Relaxed surfaces of TaAgCu2Se4 (P-42m)

Miller indices refer to the conventional cell with roughly a = 5.7 Å, c = 6.1 Å. A slab's termination, or an adsorbate's site, needn't be the most stable one. Unless it was free, the lattice is the bulk crystal's, which may come from another functional.

A (110) slab (2 Ag, 4 Cu, 8 Se and 2 Ta atoms), relaxed in r2SCAN:
16
Lattice="6.1343 0 0 0 8.0694 0 0 0 23.0121" pbc="T T F"
Se 1.335 0.116 7.412
Cu 0.108 2.006 7.846
Se 4.801 6.035 9.422
Ag 3.05 8.031 9.444
Ta 6.116 8.052 9.477
Se 4.715 2.07 9.574
Se 1.356 3.993 11.503
Cu 6.116 6.006 11.454
Se 1.356 8.027 11.509
Cu 6.116 1.971 11.558
Se 4.715 6.105 13.438
Ta 6.116 4.017 13.535
Se 4.801 2.001 13.59
Ag 3.05 3.996 13.568
Cu 0.108 6.041 15.166
Se 1.335 4.15 15.6

A (110) slab with CO added as an adsorbate (2 Ag, 1 C, 4 Cu, 1 O, 8 Se and 2 Ta atoms), relaxed in r2SCAN with the first 10 atoms held:
18
Lattice="6.1343 0 0 0 8.0694 0 0 0 23.0121" pbc="T T F"
Se 1.335 0.116 6.162
Cu 0.108 2.006 6.596
Se 4.801 6.035 8.172
Ag 3.05 8.031 8.194
Ta 6.116 8.052 8.227
Se 4.715 2.07 8.324
Cu 6.116 6.006 10.204
Cu 6.116 1.971 10.308
Se 1.356 3.993 10.253
Se 1.356 8.027 10.259
Se 4.747 6.081 12.213
Ag 3.06 3.97 12.292
Ta 6.119 4.027 12.289
Se 4.818 1.997 12.354
Cu 0.153 6.21 13.999
Se 1.325 4.206 14.314
C 0.289 7.669 15.05
O 0.39 0.511 15.715
